Relaxed structures: amorphous Al55Si45 oxynitride with 28% N

A learned potential made each cell by melting and quenching, and DFT then relaxed it at 0 K.

A cell of the glass, with its volume free (Al23N17O45Si18), relaxed in r2SCAN+rVV10:
103
Lattice="10.4875 0 0 0 10.4875 0 0 0 10.4875" pbc="T T T"
Si 3.09 0.469 0.071
Al 10.236 3.181 0.214
O 4.094 3.771 0.405
Al 2.915 7.973 0.748
O 3.856 9.692 0.727
O 6.922 0.861 0.789
Si 7.178 2.485 0.899
O 8.768 2.567 0.919
N 8.579 8.918 1.015
N 2.089 1.101 1.213
Si 8.549 7.228 1.276
Si 5.845 7.761 1.332
O 1.413 8.702 1.345
N 0.733 3.721 1.605
Si 7.626 10.157 1.732
N 7.015 6.578 1.796
N 6.269 3.401 2.05
Si 4.487 3.719 1.959
O 6.234 9.247 2.022
Si 1.676 2.451 2.075
O 9.915 6.608 2.064
N 4.308 7.739 2.074
N 2.13 6.315 2.345
Al 1.351 10.256 2.327
Si 6.517 5.091 2.549
Al 0.686 5.245 2.48
Al 4.476 9.761 2.576
N 4.822 5.196 2.759
Al 0.942 7.735 2.826
N 3.094 3.097 2.881
O 0.492 1.373 2.994
Si 3.684 6.438 2.988
N 8.086 0.414 3.207
O 2.808 9.873 3.259
O 0.101 9.342 3.362
Si 9.409 1.37 3.607
O 9.01 2.955 3.57
O 7.69 5.171 3.689
N 5.018 0.402 3.953
Si 8.93 4.37 4.267
O 10.472 4.982 4.33
Al 6.694 0.538 4.599
Si 3.044 3.191 4.562
O 3.843 6.614 4.642
N 1.299 7.581 4.676
Al 3.4 0.067 4.834
Si 0.508 9.009 4.97
O 2.441 1.83 5.119
O 4.473 3.595 5.142
O 9.665 1.206 5.243
O 2.295 4.486 5.395
O 1.538 10.223 5.394
O 7.027 2.15 5.487
O 8.54 4.28 5.85
Al 4.226 5.354 5.834
Al 2.78 7.693 5.753
O 3.968 9.068 5.812
Al 0.893 1.361 5.948
O 9.72 9.153 5.929
O 8.05 7.228 5.957
Si 0.747 4.656 6.054
O 5.951 5.062 6.119
N 7.03 9.877 6.12
O 0.262 3.091 6.237
Al 5.836 3.238 6.219
Al 8.776 2.47 6.252
Si 8.26 8.737 6.439
Al 7.507 5.705 6.487
O 3.524 6.445 7.125
Al 5.371 9.218 7.063
O 3.585 0.71 7.186
O 1.775 8.341 7.203
N 0.532 5.627 7.384
O 0.901 0.619 7.527
O 5.883 7.533 7.717
Al 2.558 9.826 7.706
Al 7.576 0.377 7.8
N 5.06 2.976 7.849
N 8.346 2.035 7.939
O 8.299 9.099 8.142
O 5.86 0.26 8.2
Si 4.652 1.394 8.208
N 7.824 5.387 8.203
Al 1.464 6.994 8.261
O 4.036 8.843 8.312
Si 4.323 7.168 8.525
Al 9.595 5.87 8.736
Al 8.105 3.621 8.85
Si 0.603 0.744 9.104
O 5.111 5.702 9.117
Al 6.766 6.642 9.123
O 0.013 7.437 9.18
Al 5.066 3.943 9.435
O 2.053 10.325 9.419
O 0.685 2.225 9.616
O 2.879 7.104 9.584
O 4.099 1.407 9.741
O 9.56 4.366 9.66
Al 9.301 8.73 9.69
O 9.943 10.343 9.707
O 6.73 3.331 9.995
O 8.403 6.882 10.112
O 5.809 7.783 10.213

A cell of the glass, with its volume free (Al21N17O42Si18), relaxed in r2SCAN+rVV10:
98
Lattice="10.3259 0 0 0 10.3259 0 0 0 10.3259" pbc="T T T"
O 5.173 4.959 0.034
O 5.133 8.036 0.164
N 2.487 8.907 0.171
Si 5.885 1.363 0.545
N 10.248 2.64 0.461
O 7.219 6.343 0.484
O 7.066 0.23 0.693
Al 6.675 4.461 0.784
Si 0.285 1.006 0.943
O 8.309 3.946 1.388
N 3.166 6.202 1.444
Al 1.346 6.876 1.409
O 8.356 8.467 1.455
N 1.823 0.841 1.679
Si 2.281 9.542 1.716
O 9.349 0.604 1.942
Si 7.499 7.176 1.862
Si 8.043 10.012 1.868
Al 4.374 7.546 2.01
O 5.505 1.73 2.097
Al 9.944 3.667 2.201
N 0.668 5.332 2.175
O 3.799 9.299 2.392
N 1.252 8.423 2.512
O 6.081 4.282 2.562
O 6.072 7.342 2.644
N 3.377 3.226 2.653
Al 2.423 4.789 2.655
Si 2.24 1.934 2.986
Si 5.004 3.018 2.965
O 8.273 6.304 2.977
N 0.782 2.681 3.293
O 7.28 9.89 3.284
Al 9.929 5.83 3.601
Al 7.49 4.767 3.72
O 4.038 7.235 3.812
N 9.173 4.213 4.049
O 2.905 0.956 4.103
Si 0.828 8.522 4.172
Al 3.623 9.718 4.187
O 2.646 5.237 4.43
O 10.037 9.6 4.54
O 5.39 2.887 4.56
Al 5.555 6.857 4.591
O 0.337 7.026 4.602
Si 6.734 9.497 4.738
Al 0.022 3.07 4.882
O 5.18 9.753 4.888
N 6.468 5.348 5.201
Al 2.867 6.948 5.161
N 2.299 8.721 5.184
O 6.882 7.891 5.264
O 9.21 1.903 5.813
Si 5.69 3.912 5.803
O 7.678 10.186 5.821
Si 2.606 4.5 5.922
Al 9.571 0.115 5.953
N 1.597 3.198 5.993
O 4.393 6.991 6.234
N 4.217 4.392 6.611
O 2.021 5.955 6.603
O 6.811 3.116 6.724
N 1.051 0.493 6.848
Al 7.169 6.878 6.813
O 9.281 4.084 6.854
Al 2.176 9.377 6.926
Si 8.362 2.756 6.967
Si 1.93 1.942 7.061
O 3.539 1.754 7.367
O 8.775 6.521 7.43
Si 4.407 5.889 7.494
O 6.051 0.65 7.648
Al 7.358 9.852 7.588
O 9.11 9.971 7.653
O 5.989 6.029 8.004
O 3.706 9.612 7.984
Si 9.249 5.147 8.085
O 6.88 8.248 8.147
O 1.337 8.268 8.07
Si 4.555 0.773 8.174
Al 1.62 6.464 8.339
Al 10.223 0.837 8.409
O 8.728 2.042 8.429
O 1.169 2.29 8.5
O 0.486 5.067 8.693
N 3.393 6.208 8.827
O 8.291 4.519 9.201
Al 6.26 7.12 9.465
Al 1.093 3.569 9.683
Si 1.022 8.772 9.677
Al 4.074 9.281 9.803
N 4.658 0.73 9.884
N 0.181 10.218 9.94
Al 8.506 2.996 10.102
O 0.616 7.223 10.115
O 6.688 2.703 10.309
O 2.593 4.09 10.267
Si 3.615 5.348 10.32

A cell of the glass, with its volume free (Al23N17O45Si18), relaxed in r2SCAN+rVV10:
103
Lattice="10.6875 0 0 0 10.6875 0 0 0 10.6875" pbc="T T T"
O 4.361 8.178 0.208
N 7.363 9.652 0.322
O 5.96 6.185 0.377
N 7.906 1.806 0.452
Al 8.611 8.386 0.635
O 10.353 8.467 0.585
O 3.137 1.531 0.951
O 1.36 3.169 0.984
O 1.278 5.829 1.018
Si 3.21 8.995 0.986
O 8.263 6.758 1.109
Si 7.231 0.365 1.24
Si 1.366 1.427 1.16
O 10.246 1.529 1.331
Al 5.528 4.738 1.304
O 5.72 1.001 1.386
Al 0.761 7.487 1.539
Al 8.933 2.6 1.869
O 9.649 4.288 1.926
Al 0.716 4.467 1.946
Si 4.234 0.975 1.963
O 2.265 8.169 1.988
O 4.051 4.669 2.21
O 3.856 10.004 2.163
O 6.896 4.454 2.333
Al 8.394 5.536 2.357
O 1.478 0.507 2.532
O 7.895 10.578 2.678
O 10.535 6.962 2.978
N 8.202 2.365 3.493
N 3.991 1.36 3.589
Si 3.401 5.114 3.575
N 1.562 5.002 3.671
Al 2.706 10.638 3.66
Si 8.294 0.796 4.007
Al 7.311 3.779 4.134
O 8.25 5.467 4.088
O 3.92 6.505 4.161
Si 0.648 6.494 4.298
O 9.9 0.517 4.362
Si 4.385 2.318 4.898
N 3.467 3.882 4.888
O 1.614 7.571 4.959
O 0.724 2.738 5.139
O 5.83 3.061 5.069
Si 1.732 3.983 5.123
O 1.717 0.359 5.248
O 3.477 9.538 5.224
O 7.406 0.256 5.274
Al 3.314 7.745 5.267
Si 0.268 1.161 5.359
O 10.505 5.785 5.49
Al 8.82 5.313 5.799
O 7.851 3.882 5.858
O 6.094 8.174 6.045
Al 7.239 9.489 6.234
Si 3.041 0.075 6.344
N 4.038 1.456 6.316
O 5.737 5.488 6.326
O 1.941 4.837 6.536
Al 3.892 5.041 6.502
Al 6.373 3.821 6.803
O 3.882 6.913 6.781
N 8.996 9.121 6.817
O 10.445 0.959 6.867
O 8.12 6.545 6.863
Si 5.63 6.992 7.04
O 9.701 4.443 7.387
Al 0.507 5.373 7.592
Si 9.031 7.622 7.611
O 4.667 3.885 7.698
Si 9.849 10.35 7.716
O 6.598 10.102 7.79
O 10.547 7.017 7.93
N 2.836 0.037 8.012
Al 7.142 1.1 8.044
Al 3.958 1.543 8.209
N 7.38 2.95 8.258
Si 8.843 3.83 8.641
N 0.399 9.629 8.596
N 5.894 7.025 8.734
N 8.727 0.365 8.839
O 5.567 1.41 9.019
O 2.949 2.713 9.14
N 1.14 4.776 9.183
Al 7.59 9.549 9.209
N 8.577 7.913 9.306
Si 1.687 10.497 9.265
Al 4.085 4.024 9.398
O 9.935 2.919 9.46
Al 0.048 8.102 9.471
O 8.242 4.966 9.62
Al 1.189 3.018 9.724
Al 7.427 6.447 9.936
O 1.577 7.428 9.926
Al 6.57 2.52 10.04
N 3.604 5.685 9.956
N 0.958 1.14 10.101
Si 1.929 5.877 10.12
Si 4.813 6.868 10.057
Al 9.643 1.322 10.249
O 2.439 9.809 10.545
O 5.375 3.647 10.594

A cell of the glass, with its volume free (Al21N17O42Si18), relaxed in r2SCAN+rVV10:
98
Lattice="10.3874 0 0 0 10.3874 0 0 0 10.3874" pbc="T T T"
Al 0.954 1.725 0.015
O 4.317 9.487 0.049
Al 5.605 0.261 0.149
O 0.58 8.396 0.13
N 6.939 3.612 0.218
N 3.414 6.922 0.311
Si 8.048 5.06 0.448
Al 4.099 2.463 0.547
N 9.961 0.59 0.598
Si 2.912 5.335 0.594
O 7.205 0.932 0.785
Al 0.386 4.506 0.762
O 3.961 4.152 0.858
O 5.859 7.682 0.997
O 9.52 5.747 1.121
Al 1.933 7.602 1.144
O 4.691 1.146 1.535
Si 7.234 2.471 1.487
N 1 2.802 1.601
Al 10.359 9.427 1.573
N 1.616 5.758 1.71
O 8.677 2.76 2.119
N 7.369 5.589 2.223
O 1.664 8.981 2.201
Al 9.988 1.671 2.347
Al 5.997 6.836 2.481
O 9.175 8.197 2.584
Al 9.014 6.359 2.682
O 6.302 2.768 2.787
Al 4.333 1.235 3.226
Al 1.974 2.772 3.213
O 3.888 2.93 3.303
N 10.198 10.385 3.312
O 2.503 1.035 3.384
Al 6.701 4.354 3.425
Si 1.381 5.659 3.44
N 5.081 5.457 3.733
Al 1.601 9.985 3.665
O 2.296 7.038 3.757
N 10.125 5.507 3.865
Si 9.019 9.291 3.909
N 5.939 7.891 4.047
O 7.552 9.991 3.987
O 10.309 2.447 4.223
Si 3.888 4.286 4.215
N 2.201 4.389 4.163
O 5.017 0.131 4.313
Si 6.159 9.463 4.69
Al 9.565 4.047 4.819
O 7.756 4.133 4.87
Si 5.347 6.659 5.037
O 2.253 9.244 5.206
Si 2.468 7.59 5.252
O 9.276 8.481 5.28
O 4.512 3.897 5.654
Si 10.221 1.641 5.759
N 3.95 7.149 5.95
O 1.343 1.193 6.031
O 1.181 6.993 5.978
O 9.186 0.504 6.208
O 6.334 6.071 6.16
O 9.711 3.059 6.446
O 6.236 9.472 6.377
Al 7.164 4.59 6.507
Al 8.937 9.246 6.831
Al 2.187 10.264 6.771
Si 4.555 3.881 7.273
O 0.965 4.865 7.435
O 8.547 4.955 7.522
Si 1.069 6.464 7.498
O 3.667 0.248 7.6
N 6.172 3.521 7.619
O 7.744 8.024 7.604
Si 3.993 6.871 7.663
N 3.309 2.921 7.832
Si 6.335 8.844 7.918
O 4.221 5.31 7.96
O 1.319 9.485 8.036
O 2.449 7.058 8.156
N 10.169 7.239 8.246
Al 9.399 3.413 8.284
Al 8.477 6.54 8.346
Al 1.806 3.708 8.391
N 5.103 7.828 8.536
Si 3.738 1.496 8.589
O 9.312 9.701 8.665
O 8.097 2.041 8.766
O 0.552 2.506 8.817
Si 0.242 8.715 8.929
Si 6.595 2.809 9.088
O 6.739 9.92 9.135
N 5.2 1.804 9.484
Al 8.441 0.502 9.753
O 7.597 6.194 9.775
O 9.397 4.145 9.942
O 1.823 4.645 9.912
O 2.739 1.566 10.002
Si 4.712 7.938 10.276
